Relaxed surfaces of CaNi2Si2 (I4/mmm)

Miller indices refer to the conventional cell with roughly a = 4.0 Å, c = 9.7 Å. A slab's termination, or an adsorbate's site, needn't be the most stable one. Unless it was free, the lattice is the bulk crystal's, which may come from another functional.

A (103) slab (3 Ca, 6 Ni and 6 Si atoms), relaxed in RPBE:
15
Lattice="4.0332 0 0 -2.0166 7.7714 0 0 0 21.349" pbc="T T F"
Ni 2.017 1.551 7.834
Si 0.001 7.089 8.026
Ca 2.017 4.723 8.108
Si 0.001 2.399 8.385
Ni 0 0.062 8.735
Ni 0 6.132 10.103
Si 0 3.832 10.417
Ca 2.017 1.492 10.674
Si 2.016 6.923 10.932
Ni 2.017 4.624 11.246
Ni 0 2.922 12.614
Si -0.001 0.585 12.964
Ca 0 6.032 13.241
Si 2.016 3.667 13.323
Ni 2.016 1.433 13.515

A (103) slab with H added as an adsorbate (6 Ca, 1 H, 12 Ni and 12 Si atoms), relaxed in RPBE with the first 16 atoms held:
31
Lattice="2.0166 7.7714 0 -8.0663 0 0 0 0 21.349" pbc="T T F"
Ni -6.049 1.551 6.584
Ni -2.016 1.551 6.584
Si -4.033 7.089 6.776
Si 0.001 7.089 6.776
Ca -6.049 4.723 6.858
Ca -2.016 4.723 6.858
Si -4.033 2.399 7.135
Si 0.001 2.399 7.135
Ni -4.033 0.062 7.485
Ni 0 0.062 7.485
Ni -4.034 6.132 8.853
Ni 0 6.132 8.853
Si -4.033 3.832 9.167
Si 0 3.832 9.167
Ca -6.05 1.492 9.424
Ca -2.017 1.492 9.424
Si -6.049 6.931 9.688
Si -2.019 6.898 9.706
Ni -6.051 4.642 9.979
Ni -2.015 4.602 10.038
Ni -4.01 2.989 11.381
Ni -0.025 2.985 11.381
Si -4.025 0.641 11.686
Si -0.009 0.632 11.699
Ca -4.011 6.062 12.02
Ca -0.022 6.078 12.02
Si -6.052 3.684 12.051
Si -2.016 3.762 12.189
Ni -6.05 1.457 12.254
Ni -2.016 1.502 12.281
H -2.016 4.933 13.289

A (103) slab with H added as an adsorbate (6 Ca, 1 H, 12 Ni and 12 Si atoms), relaxed in RPBE with the first 16 atoms held:
31
Lattice="2.0166 7.7714 0 -8.0663 0 0 0 0 21.349" pbc="T T F"
Ni -6.049 1.551 6.584
Ni -2.016 1.551 6.584
Si -4.033 7.089 6.776
Si 0.001 7.089 6.776
Ca -6.049 4.723 6.858
Ca -2.016 4.723 6.858
Si -4.033 2.399 7.135
Si 0.001 2.399 7.135
Ni -4.033 0.062 7.485
Ni 0 0.062 7.485
Ni -4.034 6.132 8.853
Ni 0 6.132 8.853
Si -4.033 3.832 9.167
Si 0 3.832 9.167
Ca -6.05 1.492 9.424
Ca -2.017 1.492 9.424
Si -6.052 6.932 9.676
Si -2.009 6.896 9.697
Ni -6.041 4.646 9.956
Ni -2.013 4.605 10.021
Ni -4.065 2.948 11.367
Ni -0.066 2.893 11.385
Si -0.021 0.578 11.705
Si -4.111 0.65 11.678
Si -6.105 3.681 12.04
Ca -4.07 6.023 11.982
Ca 0.007 6.002 11.957
Si -2.054 3.669 12.117
Ni -2.058 1.397 12.316
Ni -6.1 1.453 12.263
H -2.966 0.201 12.915

A (103) slab with N added as an adsorbate (6 Ca, 1 N, 12 Ni and 12 Si atoms), relaxed in RPBE with the first 16 atoms held:
31
Lattice="2.0166 7.7714 0 -8.0663 0 0 0 0 21.349" pbc="T T F"
Ni -6.049 1.551 6.584
Ni -2.016 1.551 6.584
Si -4.033 7.089 6.776
Si 0.001 7.089 6.776
Ca -6.049 4.723 6.858
Ca -2.016 4.723 6.858
Si -4.033 2.399 7.135
Si 0.001 2.399 7.135
Ni -4.033 0.062 7.485
Ni 0 0.062 7.485
Ni -4.034 6.132 8.853
Ni 0 6.132 8.853
Si -4.033 3.832 9.167
Si 0 3.832 9.167
Ca -6.05 1.492 9.424
Ca -2.017 1.492 9.424
Si -6.054 6.904 9.671
Si -2.014 6.925 9.702
Ni -6.049 4.577 10.024
Ni -2.015 4.636 10.001
Ni -4.05 2.932 11.33
Ni 0.01 2.97 11.324
Si -0.003 0.664 11.635
Si -4.033 0.591 11.702
Si -2.026 3.656 12.039
Ni -6.053 1.462 12.229
Ca -4.125 6.069 12.234
Ca 0.095 6.058 12.24
Ni -2.018 1.445 12.253
Si -6.043 3.699 12.258
N -6.046 5.156 13.06

A (103) slab with N added as an adsorbate (6 Ca, 1 N, 12 Ni and 12 Si atoms), relaxed in RPBE with the first 16 atoms held:
31
Lattice="2.0166 7.7714 0 -8.0663 0 0 0 0 21.349" pbc="T T F"
Ni -6.049 1.551 6.584
Ni -2.016 1.551 6.584
Si -4.033 7.089 6.776
Si 0.001 7.089 6.776
Ca -6.049 4.723 6.858
Ca -2.016 4.723 6.858
Si -4.033 2.399 7.135
Si 0.001 2.399 7.135
Ni -4.033 0.062 7.485
Ni 0 0.062 7.485
Ni -4.034 6.132 8.853
Ni 0 6.132 8.853
Si -4.033 3.832 9.167
Si 0 3.832 9.167
Ca -6.05 1.492 9.424
Ca -2.017 1.492 9.424
Si -6.048 6.923 9.663
Si -2.027 6.905 9.664
Ni -6.068 4.639 9.986
Ni -2.007 4.602 10.053
Ni -0.038 2.948 11.349
Ni -4.051 2.992 11.332
Si 0.05 0.6 11.643
Si -4.116 0.703 11.749
Ca -3.982 6.05 12.048
Si -2.039 3.615 12.134
Si -6.047 3.734 12.084
Ca 0.029 6.016 12.108
Ni -6.109 1.526 12.259
Ni -1.91 1.359 12.387
N -3.095 0.009 12.938
